Relaxed structures from a DFT study of O on an outer site of N in free-standing monolayer WSi2N4

They can include metastable forms and reference structures, such as a clean host or a free molecule. Learned potentials proposed many of the starting structures, and made any amorphous part.

A slab (N143OSi72W36, charge +2, net moment 1 μB), relaxed in r2SCAN+rVV10:
252
Lattice="17.354 0 0 -8.677 15.029 0 0 0 23" pbc="T T F"
N 1.446 0.835 8.024
N 4.34 0.835 8.027
N 7.231 0.836 8.037
N 10.123 0.836 8.039
N 13.015 0.836 8.036
N 15.906 0.835 8.027
N -0.001 3.341 8.027
N 2.893 3.341 8.027
N 5.785 3.34 8.035
N 8.677 3.34 8.04
N 11.569 3.34 8.04
N 14.461 3.34 8.035
N -1.447 5.845 8.036
N 1.446 5.847 8.032
N 4.339 5.845 8.037
N 7.231 5.845 8.04
N 10.123 5.845 8.042
N 13.015 5.845 8.04
N -2.893 8.349 8.039
N 5.785 8.349 8.039
N 8.677 8.35 8.04
N 11.569 8.35 8.04
N 0 8.35 8.037
N 2.892 8.35 8.037
N -4.339 10.854 8.037
N -1.446 10.854 8.037
N 1.446 10.855 8.037
N 4.338 10.854 8.037
N 7.231 10.854 8.036
N 10.123 10.854 8.035
N -5.784 13.358 8.027
N -2.891 13.359 8.032
N 0 13.359 8.037
N 2.892 13.359 8.037
N 5.783 13.359 8.031
N 8.676 13.358 8.027
Si -0.001 1.671 8.499
Si 2.893 1.671 8.499
Si 5.785 1.671 8.51
Si 8.677 1.671 8.517
Si 11.569 1.671 8.516
Si 14.461 1.671 8.51
Si -1.447 4.176 8.51
Si 1.446 4.177 8.503
Si 4.339 4.176 8.51
Si 7.231 4.175 8.517
Si 10.123 4.175 8.519
Si 13.015 4.175 8.517
Si -2.893 6.68 8.516
Si 0 6.681 8.512
Si 2.892 6.681 8.512
Si 5.785 6.68 8.517
Si 8.677 6.68 8.519
Si 11.569 6.68 8.519
Si -4.339 9.184 8.517
Si -1.446 9.185 8.515
Si 1.446 9.185 8.514
Si 4.338 9.185 8.515
Si 7.231 9.184 8.516
Si 10.123 9.184 8.517
Si -5.785 11.689 8.51
Si -2.892 11.689 8.512
Si 0 11.689 8.514
Si 2.892 11.689 8.514
Si 5.784 11.689 8.512
Si 8.677 11.689 8.51
Si -7.231 14.193 8.499
Si -4.337 14.194 8.503
Si -1.445 14.194 8.512
Si 1.446 14.195 8.515
Si 4.338 14.194 8.512
Si 7.229 14.194 8.503
N -0.002 1.671 10.243
N 2.894 1.671 10.243
N 1.446 4.177 10.247
N -7.231 14.192 10.243
N -4.337 14.194 10.247
N 7.229 14.194 10.246
N 5.784 1.672 10.254
N 8.676 1.671 10.259
N 11.57 1.671 10.259
N 14.462 1.672 10.254
N -1.447 4.173 10.254
N 4.339 4.173 10.254
N 7.23 4.174 10.26
N 10.123 4.175 10.261
N 13.016 4.174 10.259
N -2.893 6.679 10.259
N -0.001 6.679 10.255
N 2.893 6.679 10.255
N 5.785 6.679 10.259
N 8.677 6.68 10.261
N 11.569 6.68 10.261
N -4.34 9.185 10.259
N -1.447 9.184 10.257
N 1.446 9.184 10.256
N 4.339 9.184 10.257
N 7.232 9.185 10.259
N 10.123 9.186 10.259
N -5.786 11.69 10.254
N -2.893 11.69 10.255
N -0.001 11.69 10.256
N 2.892 11.69 10.256
N 5.785 11.69 10.254
N 8.679 11.69 10.254
N -1.447 14.195 10.255
N 1.446 14.195 10.257
N 4.339 14.195 10.254
W 2.895 -0.001 11.484
W 5.785 0.001 11.499
W 8.677 0.001 11.503
W 11.569 0.001 11.503
W 14.461 0.001 11.499
W 17.351 -0.001 11.484
W -1.447 2.506 11.499
W 1.446 2.509 11.484
W 4.339 2.505 11.499
W 7.23 2.505 11.506
W 10.123 2.505 11.506
W 13.016 2.505 11.505
W -2.892 5.009 11.505
W 0 5.01 11.499
W 2.893 5.01 11.499
W 5.784 5.009 11.505
W 8.677 5.01 11.507
W 11.57 5.01 11.507
W -4.339 7.515 11.506
W -1.446 7.515 11.503
W 1.446 7.514 11.502
W 4.338 7.515 11.503
W 7.231 7.515 11.506
W 10.123 7.515 11.507
W -5.785 10.02 11.505
W -2.893 10.02 11.503
W 0 10.02 11.502
W 2.892 10.02 11.502
W 5.785 10.02 11.503
W 8.677 10.02 11.505
W -7.231 12.524 11.499
W -4.339 12.524 11.499
W -1.447 12.525 11.502
W 1.446 12.525 11.502
W 4.339 12.525 11.501
W 7.231 12.524 11.499
N 0.019 1.659 12.74
N 2.873 1.659 12.74
N 1.446 4.17 12.744
N 0.001 6.678 12.749
N 2.891 6.678 12.749
N -1.446 9.185 12.75
N 1.446 9.184 12.749
N 4.338 9.185 12.75
N -2.894 11.692 12.749
N -0.001 11.69 12.749
N 2.893 11.69 12.748
N 5.786 11.692 12.749
N -7.231 14.217 12.74
N -4.343 14.197 12.744
N -1.449 14.195 12.749
N 1.446 14.194 12.75
N 4.341 14.195 12.749
N 7.235 14.197 12.743
N 5.779 1.667 12.753
N 8.675 1.669 12.753
N 11.571 1.669 12.753
N 14.467 1.667 12.753
N -1.441 4.172 12.753
N 4.333 4.171 12.753
N 7.228 4.173 12.754
N 10.123 4.174 12.754
N 13.018 4.173 12.754
N -2.891 6.679 12.753
N 5.783 6.679 12.753
N 8.676 6.68 12.754
N 11.57 6.68 12.754
N -4.338 9.187 12.753
N 7.231 9.187 12.752
N 10.123 9.188 12.754
N -5.785 11.696 12.753
N 8.677 11.696 12.752
Si -0.058 1.704 14.436
Si 2.949 1.704 14.436
Si -7.231 14.128 14.436
Si 5.793 1.673 14.49
Si 8.678 1.67 14.492
Si 11.568 1.67 14.492
Si 14.452 1.673 14.49
Si -1.454 4.181 14.49
Si 1.446 4.184 14.474
Si 4.345 4.181 14.49
Si 7.233 4.176 14.493
Si 10.123 4.175 14.494
Si 13.013 4.176 14.493
Si -2.893 6.681 14.492
Si 0 6.683 14.487
Si 2.892 6.683 14.487
Si 5.785 6.681 14.492
Si 8.677 6.679 14.494
Si 11.569 6.68 14.494
Si -4.338 9.184 14.492
Si -1.446 9.185 14.489
Si 1.446 9.186 14.488
Si 4.338 9.185 14.489
Si 7.23 9.183 14.492
Si 10.123 9.182 14.493
Si -5.782 11.68 14.49
Si -2.89 11.688 14.487
Si 0 11.689 14.488
Si 2.891 11.689 14.488
Si 5.782 11.688 14.487
Si 8.675 11.68 14.489
Si -4.331 14.19 14.474
Si -1.444 14.193 14.487
Si 1.446 14.194 14.489
Si 4.336 14.194 14.487
Si 7.222 14.19 14.475
O 1.446 0.836 14.902
N 4.322 0.833 14.973
N 7.227 0.834 14.974
N 10.123 0.834 14.972
N 13.018 0.834 14.974
N 15.922 0.834 14.974
N 0.01 3.328 14.973
N 2.883 3.328 14.973
N 5.781 3.338 14.976
N 8.676 3.339 14.975
N 11.57 3.339 14.975
N 14.465 3.338 14.976
N -1.443 5.843 14.974
N 1.446 5.84 14.969
N 4.335 5.843 14.974
N 7.229 5.844 14.974
N 10.123 5.845 14.975
N 13.017 5.844 14.974
N 0 8.349 14.969
N 2.891 8.349 14.969
N -2.892 8.351 14.972
N 5.783 8.35 14.972
N 8.676 8.351 14.974
N 11.57 8.351 14.974
N -4.338 10.858 14.974
N -1.447 10.856 14.969
N 1.446 10.855 14.968
N 4.338 10.856 14.969
N 7.23 10.858 14.974
N 10.123 10.859 14.976
N -5.791 13.374 14.972
N -2.896 13.362 14.969
N -0.001 13.36 14.97
N 2.893 13.36 14.969
N 5.788 13.362 14.969
N 8.683 13.374 14.973

A slab (N143OSi72W36, charge +1), relaxed in r2SCAN+rVV10:
252
Lattice="17.354 0 0 -8.677 15.029 0 0 0 23" pbc="T T F"
N 1.446 0.835 8.018
N 4.34 0.835 8.021
N 7.232 0.836 8.028
N 10.123 0.836 8.03
N 13.014 0.836 8.029
N 15.906 0.835 8.021
N -0.001 3.342 8.021
N 2.893 3.342 8.021
N 5.786 3.341 8.028
N 8.677 3.341 8.031
N 11.569 3.341 8.031
N 14.46 3.341 8.028
N -1.447 5.846 8.029
N 1.446 5.847 8.024
N 4.339 5.846 8.029
N 7.231 5.845 8.031
N 10.123 5.845 8.032
N 13.015 5.845 8.031
N -2.893 8.349 8.03
N 5.785 8.349 8.03
N 8.677 8.349 8.031
N 11.569 8.349 8.031
N 0 8.35 8.028
N 2.892 8.35 8.028
N -4.338 10.853 8.028
N -1.446 10.854 8.028
N 1.446 10.855 8.028
N 4.338 10.854 8.028
N 7.23 10.853 8.028
N 10.123 10.853 8.027
N -5.784 13.358 8.021
N -2.89 13.358 8.024
N 0.001 13.359 8.028
N 2.891 13.359 8.028
N 5.782 13.358 8.024
N 8.676 13.358 8.021
Si -0.002 1.671 8.5
Si 2.894 1.671 8.5
Si 5.786 1.671 8.511
Si 8.678 1.671 8.516
Si 11.568 1.671 8.516
Si 14.46 1.671 8.511
Si -1.448 4.176 8.511
Si 1.446 4.178 8.504
Si 4.34 4.176 8.511
Si 7.232 4.176 8.516
Si 10.123 4.176 8.518
Si 13.014 4.176 8.517
Si -2.893 6.68 8.516
Si -0.001 6.681 8.512
Si 2.893 6.681 8.512
Si 5.786 6.68 8.516
Si 8.677 6.68 8.518
Si 11.569 6.68 8.518
Si -4.339 9.184 8.516
Si -1.446 9.185 8.515
Si 1.446 9.185 8.514
Si 4.338 9.185 8.515
Si 7.231 9.184 8.516
Si 10.123 9.183 8.516
Si -5.784 11.688 8.51
Si -2.891 11.688 8.512
Si 0 11.689 8.514
Si 2.892 11.689 8.514
Si 5.783 11.688 8.512
Si 8.677 11.688 8.51
Si -7.231 14.193 8.5
Si -4.336 14.193 8.504
Si -1.445 14.194 8.512
Si 1.446 14.195 8.515
Si 4.337 14.194 8.512
Si 7.229 14.193 8.504
N -0.002 1.672 10.24
N 2.895 1.672 10.24
N 1.446 4.177 10.243
N -5.786 11.689 10.25
N 8.679 11.689 10.25
N -7.231 14.192 10.24
N -4.337 14.193 10.243
N 7.229 14.193 10.243
N 5.784 1.672 10.25
N 8.677 1.671 10.254
N 11.57 1.671 10.254
N 14.462 1.672 10.25
N -1.448 4.174 10.25
N 4.34 4.174 10.25
N 7.23 4.175 10.255
N 10.123 4.175 10.256
N 13.016 4.175 10.255
N -2.893 6.679 10.254
N -0.001 6.68 10.25
N 2.893 6.68 10.25
N 5.785 6.679 10.254
N 8.677 6.68 10.256
N 11.569 6.68 10.256
N -4.34 9.184 10.254
N -1.447 9.184 10.252
N 1.446 9.185 10.251
N 4.339 9.184 10.252
N 7.232 9.185 10.254
N 10.123 9.185 10.255
N -2.893 11.689 10.25
N 0 11.69 10.251
N 2.892 11.69 10.251
N 5.785 11.689 10.25
N -1.446 14.195 10.25
N 1.446 14.195 10.252
N 4.338 14.195 10.25
W 2.895 -0.001 11.483
W 5.786 0 11.498
W 8.677 0 11.502
W 11.569 0 11.502
W 14.461 0 11.498
W 17.351 -0.001 11.483
W -1.447 2.506 11.498
W 1.446 2.509 11.483
W 4.339 2.506 11.498
W 7.231 2.505 11.504
W 10.123 2.505 11.505
W 13.015 2.505 11.504
W -2.892 5.01 11.504
W 0 5.011 11.498
W 2.893 5.011 11.498
W 5.784 5.01 11.504
W 8.677 5.01 11.506
W 11.569 5.01 11.506
W -4.339 7.515 11.505
W -1.446 7.515 11.502
W 1.446 7.515 11.501
W 4.339 7.515 11.502
W 7.231 7.515 11.505
W 10.123 7.515 11.506
W -5.785 10.02 11.504
W -2.892 10.019 11.502
W 0 10.02 11.501
W 2.892 10.02 11.501
W 5.784 10.02 11.502
W 8.677 10.02 11.504
W -7.231 12.523 11.498
W -4.338 12.524 11.498
W -1.446 12.524 11.501
W 1.446 12.525 11.501
W 4.338 12.524 11.5
W 7.23 12.524 11.497
N 0.019 1.659 12.74
N 2.873 1.659 12.74
N 1.446 4.17 12.745
N -7.231 14.216 12.74
N -4.343 14.197 12.744
N 7.235 14.197 12.744
N 5.779 1.667 12.754
N 8.675 1.669 12.755
N 11.571 1.669 12.755
N 14.467 1.667 12.754
N -1.441 4.172 12.754
N 4.333 4.172 12.754
N 7.229 4.174 12.756
N 10.123 4.175 12.757
N 13.017 4.174 12.756
N -2.891 6.679 12.755
N 0 6.678 12.751
N 2.892 6.678 12.751
N 5.783 6.679 12.755
N 8.676 6.68 12.757
N 11.57 6.68 12.757
N -4.338 9.187 12.755
N -1.446 9.185 12.753
N 1.446 9.184 12.752
N 4.338 9.185 12.753
N 7.23 9.187 12.755
N 10.123 9.187 12.756
N -5.785 11.695 12.754
N -2.894 11.691 12.751
N -0.001 11.69 12.752
N 2.893 11.69 12.752
N 5.786 11.691 12.751
N 8.677 11.696 12.754
N -1.448 14.195 12.751
N 1.446 14.194 12.753
N 4.34 14.195 12.751
Si -0.059 1.704 14.433
Si 2.95 1.703 14.433
Si -7.231 14.127 14.433
Si 5.795 1.674 14.487
Si 8.679 1.671 14.49
Si 11.567 1.671 14.49
Si 14.451 1.674 14.487
Si -1.454 4.183 14.487
Si 1.446 4.185 14.472
Si 4.346 4.183 14.487
Si 7.234 4.177 14.491
Si 10.123 4.176 14.492
Si 13.012 4.177 14.491
Si -2.894 6.682 14.49
Si -0.001 6.683 14.485
Si 2.893 6.683 14.485
Si 5.786 6.681 14.49
Si 8.677 6.68 14.492
Si 11.569 6.68 14.492
Si -4.338 9.183 14.49
Si -1.446 9.185 14.488
Si 1.446 9.186 14.487
Si 4.338 9.185 14.488
Si 7.23 9.183 14.49
Si 10.123 9.181 14.491
Si -5.782 11.679 14.486
Si -2.89 11.687 14.485
Si 0.001 11.689 14.487
Si 2.891 11.689 14.487
Si 5.782 11.687 14.485
Si 8.674 11.679 14.486
Si -4.33 14.19 14.471
Si -1.443 14.193 14.485
Si 1.446 14.194 14.488
Si 4.335 14.193 14.485
Si 7.223 14.189 14.471
O 1.446 0.835 14.904
N 4.324 0.833 14.976
N 7.228 0.834 14.98
N 10.123 0.834 14.979
N 13.018 0.834 14.98
N 15.923 0.833 14.977
N 0.009 3.329 14.977
N 2.883 3.328 14.977
N 5.782 3.339 14.981
N 8.676 3.339 14.981
N 11.57 3.339 14.981
N 14.464 3.339 14.981
N -1.444 5.844 14.98
N 1.446 5.841 14.975
N 4.336 5.844 14.98
N 7.23 5.845 14.981
N 10.123 5.845 14.982
N 13.016 5.845 14.981
N 0 8.349 14.977
N 2.892 8.349 14.977
N -2.892 8.35 14.979
N 5.784 8.35 14.979
N 8.676 8.351 14.981
N 11.57 8.351 14.981
N -4.339 10.857 14.98
N -1.447 10.855 14.977
N 1.446 10.855 14.976
N 4.339 10.855 14.977
N 7.231 10.858 14.98
N 10.123 10.858 14.981
N -5.791 13.373 14.976
N -2.896 13.361 14.974
N -0.001 13.359 14.977
N 2.893 13.359 14.977
N 5.788 13.361 14.974
N 8.683 13.373 14.976

A slab (N143OSi72W36, net moment 1 μB), relaxed in r2SCAN+rVV10:
252
Lattice="17.354 0 0 -8.677 15.029 0 0 0 23" pbc="T T F"
N 1.444 0.836 7.981
N 4.339 0.835 7.985
N 7.229 0.835 7.99
N 10.121 0.835 7.988
N 13.013 0.836 7.986
N 15.906 0.836 7.984
N -0.002 3.342 7.984
N 2.892 3.343 7.982
N 5.783 3.34 7.99
N 8.674 3.34 7.988
N 11.567 3.341 7.985
N 14.459 3.341 7.984
N -1.447 5.846 7.986
N 1.445 5.847 7.987
N 4.338 5.845 7.991
N 7.229 5.845 7.991
N 10.121 5.846 7.987
N 13.013 5.847 7.985
N 5.785 8.35 7.992
N -2.894 8.352 7.988
N -0.001 8.351 7.988
N 2.892 8.35 7.99
N 8.676 8.351 7.991
N 11.568 8.352 7.988
N -4.339 10.856 7.99
N -1.446 10.855 7.99
N 1.446 10.855 7.989
N 4.338 10.854 7.99
N 7.23 10.855 7.991
N 10.123 10.856 7.99
N -5.784 13.359 7.985
N -2.891 13.359 7.986
N -0.001 13.359 7.99
N 2.891 13.359 7.988
N 5.783 13.359 7.987
N 8.674 13.359 7.982
Si -0.002 1.671 8.476
Si 2.892 1.672 8.471
Si 5.784 1.67 8.484
Si 8.675 1.67 8.482
Si 11.567 1.671 8.479
Si 14.46 1.671 8.477
Si -1.448 4.176 8.477
Si 1.445 4.176 8.476
Si 4.337 4.175 8.482
Si 7.229 4.175 8.484
Si 10.12 4.176 8.479
Si 13.013 4.177 8.477
Si -2.894 6.682 8.479
Si -0.001 6.681 8.48
Si 2.892 6.68 8.482
Si 5.784 6.68 8.485
Si 8.675 6.681 8.483
Si 11.567 6.682 8.479
Si -4.34 9.186 8.482
Si -1.447 9.186 8.482
Si 1.446 9.185 8.482
Si 4.338 9.185 8.484
Si 7.23 9.185 8.485
Si 10.122 9.186 8.484
Si -5.785 11.691 8.484
Si -2.892 11.69 8.483
Si 0 11.69 8.483
Si 2.892 11.69 8.482
Si 5.784 11.69 8.482
Si 8.676 11.69 8.482
Si -7.233 14.194 8.471
Si -4.337 14.194 8.478
Si -1.447 14.194 8.483
Si 1.445 14.194 8.482
Si 4.337 14.195 8.48
Si 7.229 14.195 8.476
N -0.004 1.673 10.211
N 2.892 1.676 10.204
N 5.784 1.67 10.219
N 8.675 1.671 10.216
N 11.567 1.671 10.213
N 14.46 1.673 10.212
N -1.45 4.175 10.212
N 1.444 4.175 10.211
N 4.337 4.172 10.217
N 7.227 4.175 10.218
N 10.119 4.177 10.213
N 13.012 4.177 10.211
N -2.894 6.682 10.213
N -0.001 6.68 10.214
N 2.892 6.678 10.217
N 5.783 6.679 10.219
N 8.673 6.682 10.217
N 11.566 6.682 10.213
N -4.34 9.187 10.216
N -1.446 9.185 10.216
N 1.446 9.184 10.216
N 4.339 9.185 10.218
N 7.23 9.187 10.219
N 10.122 9.188 10.218
N -5.785 11.691 10.219
N -2.893 11.69 10.218
N 0 11.689 10.217
N 2.893 11.69 10.216
N 5.786 11.691 10.217
N 8.679 11.692 10.216
N -7.237 14.192 10.204
N -4.331 14.19 10.211
N -1.447 14.195 10.218
N 1.446 14.194 10.216
N 4.338 14.195 10.214
N 7.23 14.196 10.211
W 2.893 0 11.439
W -0.001 0.001 11.458
W 5.783 0 11.471
W 8.677 0 11.467
W 11.569 0.001 11.465
W 14.461 0.002 11.463
W 1.445 2.506 11.458
W 4.336 2.503 11.467
W 7.229 2.505 11.469
W 10.121 2.507 11.463
W 13.012 2.507 11.461
W 15.903 2.508 11.463
W -0.002 5.01 11.463
W 2.891 5.007 11.466
W 5.781 5.008 11.47
W 8.674 5.011 11.466
W 11.566 5.012 11.462
W 14.458 5.012 11.461
W -4.341 7.516 11.463
W -1.447 7.515 11.465
W 1.446 7.514 11.466
W 4.337 7.514 11.469
W 7.228 7.516 11.47
W 10.12 7.517 11.466
W -5.785 10.021 11.469
W -2.893 10.02 11.467
W 0 10.019 11.467
W 2.893 10.019 11.467
W 5.785 10.021 11.469
W 8.677 10.024 11.47
W -7.23 12.528 11.467
W -4.339 12.526 11.471
W -1.446 12.525 11.468
W 1.447 12.524 11.467
W 4.339 12.525 11.466
W 7.233 12.528 11.466
N 2.875 1.649 12.702
N 0.005 1.667 12.721
N 5.784 1.669 12.727
N 8.68 1.672 12.715
N 11.568 1.673 12.713
N 14.455 1.674 12.712
N -1.453 4.179 12.712
N 1.442 4.169 12.712
N 4.332 4.167 12.72
N 7.23 4.176 12.718
N 10.121 4.177 12.714
N 13.011 4.178 12.712
N -2.895 6.68 12.713
N -0.001 6.677 12.716
N 2.89 6.676 12.717
N 5.781 6.678 12.721
N 8.675 6.681 12.718
N 11.567 6.681 12.714
N -4.338 9.181 12.715
N -1.446 9.183 12.717
N 1.447 9.183 12.717
N 4.338 9.185 12.718
N 7.23 9.189 12.721
N 10.122 9.185 12.718
N -5.784 11.691 12.727
N -2.892 11.688 12.717
N 0.002 11.689 12.717
N 2.894 11.69 12.717
N 5.787 11.693 12.717
N 8.681 11.7 12.72
N -7.222 14.22 12.701
N -4.352 14.202 12.718
N -1.445 14.195 12.717
N 1.448 14.195 12.717
N 4.341 14.196 12.716
N 7.234 14.201 12.712
Si 2.922 1.544 14.423
Si -0.105 1.731 14.429
Si 8.686 1.669 14.449
Si 11.563 1.671 14.447
Si 14.432 1.677 14.444
Si -1.467 4.197 14.444
Si 1.453 4.151 14.445
Si 10.119 4.178 14.448
Si 13.005 4.181 14.445
Si -2.896 6.685 14.447
Si 11.565 6.682 14.448
Si -4.333 9.177 14.449
Si -7.107 14.232 14.423
Si 7.255 14.2 14.445
Si 5.816 1.676 14.469
Si 4.323 4.139 14.457
Si 7.231 4.179 14.453
Si 0.004 6.674 14.45
Si 2.893 6.669 14.452
Si 5.779 6.672 14.456
Si 8.673 6.682 14.452
Si -1.443 9.184 14.452
Si 1.45 9.181 14.451
Si 4.342 9.183 14.453
Si 7.235 9.194 14.456
Si 10.12 9.183 14.453
Si -5.774 11.66 14.469
Si -2.892 11.695 14.454
Si 0.003 11.688 14.452
Si 2.898 11.688 14.451
Si 5.795 11.694 14.452
Si 8.7 11.721 14.457
Si -4.376 14.216 14.463
Si -1.45 14.191 14.454
Si 1.448 14.192 14.452
Si 4.346 14.193 14.45
N 7.255 0.832 14.946
N 10.128 0.833 14.944
N 13.004 0.835 14.944
N 15.874 0.844 14.945
N 2.875 3.259 14.923
N 5.791 3.345 14.949
N 8.678 3.341 14.942
N 11.565 3.342 14.94
N 14.45 3.347 14.939
N -0.025 3.364 14.944
N 1.449 5.826 14.941
N 4.331 5.822 14.944
N 7.23 5.846 14.947
N 10.12 5.846 14.942
N 13.012 5.848 14.94
N -1.452 5.855 14.944
N -2.888 8.347 14.944
N 0.004 8.345 14.943
N 2.896 8.342 14.943
N 5.787 8.348 14.946
N 8.675 8.35 14.947
N 11.569 8.349 14.942
N -4.323 10.835 14.946
N 10.122 10.847 14.949
N -1.443 10.854 14.944
N 1.452 10.851 14.944
N 4.347 10.856 14.943
N 7.247 10.873 14.944
N -2.901 13.365 14.933
N 0.003 13.357 14.944
N 2.899 13.358 14.943
N 5.803 13.367 14.941
N 8.739 13.415 14.923
N 4.405 0.846 15.013
O 1.274 0.935 15.019
N -5.761 13.296 15.013

A slab (N143OSi72W36, net moment 1 μB), relaxed in r2SCAN+rVV10:
252
Lattice="17.354 0 0 -8.677 15.029 0 0 0 23" pbc="T T F"
N 1.446 0.835 7.938
N 4.339 0.836 7.927
N 7.233 0.835 7.92
N 10.127 0.834 7.92
N 13.02 0.835 7.927
N 15.911 0.835 7.937
N 0.002 3.337 7.938
N 2.893 3.34 7.927
N 5.787 3.342 7.918
N 8.681 3.341 7.916
N 11.574 3.34 7.921
N 14.466 3.339 7.931
N -1.445 5.842 7.934
N 1.446 5.843 7.931
N 4.339 5.847 7.92
N 7.233 5.848 7.916
N 10.127 5.847 7.918
N 13.019 5.846 7.926
N -2.893 8.35 7.931
N -0.001 8.348 7.931
N 2.891 8.35 7.926
N 5.785 8.353 7.92
N 8.68 8.354 7.921
N 11.571 8.353 7.925
N -4.341 10.857 7.934
N -1.449 10.855 7.931
N 1.445 10.854 7.928
N 4.339 10.856 7.926
N 7.233 10.859 7.927
N 10.124 10.859 7.931
N -5.786 13.363 7.938
N -2.895 13.361 7.931
N -0.001 13.359 7.926
N 2.893 13.359 7.926
N 5.787 13.361 7.93
N 8.679 13.363 7.937
Si 0.002 1.669 8.435
Si 2.894 1.671 8.423
Si 5.787 1.671 8.412
Si 8.68 1.671 8.41
Si 11.572 1.67 8.414
Si 14.464 1.67 8.425
Si -1.444 4.173 8.429
Si 1.448 4.173 8.427
Si 4.341 4.177 8.413
Si 7.235 4.177 8.407
Si 10.127 4.177 8.41
Si 13.019 4.175 8.418
Si -2.891 6.679 8.424
Si 0.001 6.678 8.426
Si 2.893 6.68 8.419
Si 5.786 6.683 8.41
Si 8.68 6.683 8.41
Si 11.572 6.682 8.416
Si -4.338 9.187 8.424
Si -1.447 9.184 8.424
Si 1.445 9.184 8.421
Si 4.338 9.185 8.417
Si 7.232 9.187 8.414
Si 10.125 9.188 8.418
Si -5.786 11.693 8.429
Si -2.894 11.691 8.426
Si -0.001 11.689 8.421
Si 2.892 11.689 8.42
Si 5.785 11.691 8.421
Si 8.678 11.692 8.425
Si -7.231 14.196 8.435
Si -4.339 14.197 8.427
Si -1.446 14.195 8.419
Si 1.447 14.194 8.417
Si 4.339 14.194 8.421
Si 7.232 14.195 8.429
N 5.791 1.672 10.146
N 8.681 1.67 10.144
N 11.571 1.67 10.148
N 4.343 4.18 10.146
N 7.239 4.18 10.14
N 10.13 4.178 10.144
N 5.787 6.684 10.144
N 8.683 6.684 10.143
N 7.231 9.187 10.148
N 0.002 1.667 10.172
N 2.895 1.672 10.156
N 14.466 1.67 10.159
N -1.442 4.168 10.165
N 1.448 4.17 10.162
N 13.021 4.177 10.152
N -2.889 6.679 10.158
N 0.001 6.675 10.16
N 2.892 6.678 10.153
N 11.575 6.684 10.15
N -4.338 9.188 10.158
N -1.447 9.184 10.158
N 1.444 9.182 10.155
N 4.337 9.184 10.151
N 10.128 9.189 10.152
N -5.789 11.697 10.164
N -2.896 11.693 10.16
N -0.003 11.689 10.155
N 2.89 11.688 10.154
N 5.783 11.689 10.155
N 8.679 11.693 10.159
N -7.233 14.198 10.171
N -4.342 14.198 10.161
N -1.448 14.195 10.153
N 1.445 14.193 10.151
N 4.337 14.193 10.155
N 7.23 14.194 10.163
W 2.894 0.007 11.417
W 5.786 0.005 11.405
W 8.677 0.002 11.4
W 11.566 0 11.401
W 14.457 -0.001 11.409
W -1.444 2.501 11.421
W 1.453 2.503 11.417
W 4.351 2.513 11.392
W 7.24 2.511 11.392
W 10.126 2.508 11.394
W 13.014 2.507 11.4
W -2.889 5.008 11.41
W 0.003 5.005 11.414
W 2.897 5.009 11.406
W 5.794 5.015 11.392
W 8.684 5.014 11.392
W 11.573 5.013 11.399
W -4.336 7.517 11.406
W -1.445 7.513 11.409
W 1.447 7.512 11.407
W 4.34 7.514 11.4
W 7.235 7.516 11.394
W 10.128 7.517 11.399
W -5.784 10.024 11.41
W -2.893 10.022 11.409
W -0.001 10.019 11.406
W 2.89 10.018 11.404
W 5.783 10.017 11.401
W 8.677 10.018 11.4
W -7.234 12.529 11.421
W -4.342 12.53 11.414
W -1.449 12.527 11.407
W 1.443 12.524 11.404
W 4.335 12.522 11.405
W 7.227 12.521 11.409
W 8.673 15.027 11.421
N 2.917 1.685 12.647
N 5.801 1.681 12.646
N 8.683 1.676 12.645
N 11.564 1.673 12.648
N 4.356 4.184 12.646
N 7.242 4.182 12.641
N 10.127 4.179 12.645
N 5.792 6.682 12.645
N 8.682 6.681 12.645
N 7.231 9.179 12.648
N 0.014 1.651 12.69
N 14.445 1.671 12.654
N -1.442 4.17 12.668
N 1.452 4.168 12.665
N 13.014 4.176 12.653
N -2.89 6.679 12.659
N 0.001 6.677 12.66
N 2.895 6.677 12.655
N 11.572 6.681 12.652
N -4.338 9.187 12.659
N -1.447 9.185 12.658
N 1.445 9.182 12.656
N 4.337 9.181 12.653
N 10.123 9.184 12.653
N -5.788 11.696 12.668
N -2.894 11.692 12.66
N -0.003 11.69 12.656
N 2.887 11.687 12.655
N 5.779 11.683 12.656
N 8.67 11.675 12.654
N -7.24 14.216 12.69
N -4.342 14.203 12.665
N -1.447 14.198 12.655
N 1.442 14.195 12.653
N 4.33 14.192 12.656
N 7.219 14.188 12.665
Si -0.089 1.631 14.416
Si 3.002 1.735 14.377
Si 5.831 1.685 14.38
Si 8.689 1.675 14.378
Si 11.553 1.671 14.382
Si 14.41 1.666 14.386
Si -1.445 4.16 14.403
Si 1.458 4.154 14.401
Si 4.375 4.209 14.38
Si 7.249 4.186 14.375
Si 10.128 4.18 14.379
Si 13.012 4.177 14.388
Si -2.89 6.677 14.394
Si 0.001 6.671 14.395
Si 2.891 6.674 14.39
Si 5.794 6.689 14.378
Si 8.684 6.682 14.379
Si 11.572 6.682 14.386
Si -4.341 9.188 14.394
Si -1.45 9.183 14.393
Si 1.439 9.179 14.39
Si 4.33 9.176 14.387
Si 7.223 9.171 14.381
Si 10.123 9.181 14.387
Si 8.648 11.647 14.386
Si -5.797 11.698 14.403
Si -2.9 11.695 14.395
Si -0.009 11.687 14.39
Si 2.879 11.682 14.389
Si 5.765 11.673 14.39
Si -7.309 14.138 14.416
Si -4.351 14.215 14.4
Si -1.452 14.197 14.39
Si 1.434 14.191 14.387
Si 4.314 14.186 14.39
Si 7.19 14.171 14.402
N 7.258 0.839 14.878
N 10.119 0.832 14.878
N 12.978 0.827 14.882
N 15.813 0.817 14.886
N 4.415 0.85 14.893
N 0.004 3.304 14.903
N 8.687 3.345 14.871
N 11.567 3.341 14.876
N 14.45 3.336 14.884
N 2.944 3.401 14.894
N 5.811 3.356 14.871
N -1.445 5.835 14.889
N 1.445 5.833 14.885
N 10.127 5.847 14.875
N 13.015 5.845 14.883
N 4.355 5.868 14.878
N 7.24 5.852 14.871
N -2.895 8.348 14.886
N -0.005 8.343 14.885
N 2.885 8.343 14.882
N 5.78 8.348 14.878
N 8.676 8.348 14.876
N 11.569 8.35 14.883
N 1.435 10.848 14.883
N 4.321 10.843 14.883
N 7.205 10.827 14.882
N 10.114 10.848 14.884
N -4.347 10.861 14.889
N -1.454 10.854 14.885
N 5.748 13.339 14.888
N 8.614 13.287 14.886
N -5.814 13.382 14.903
N -2.904 13.365 14.885
N -0.01 13.356 14.882
N 2.873 13.35 14.883
O 1.009 0.584 15.084
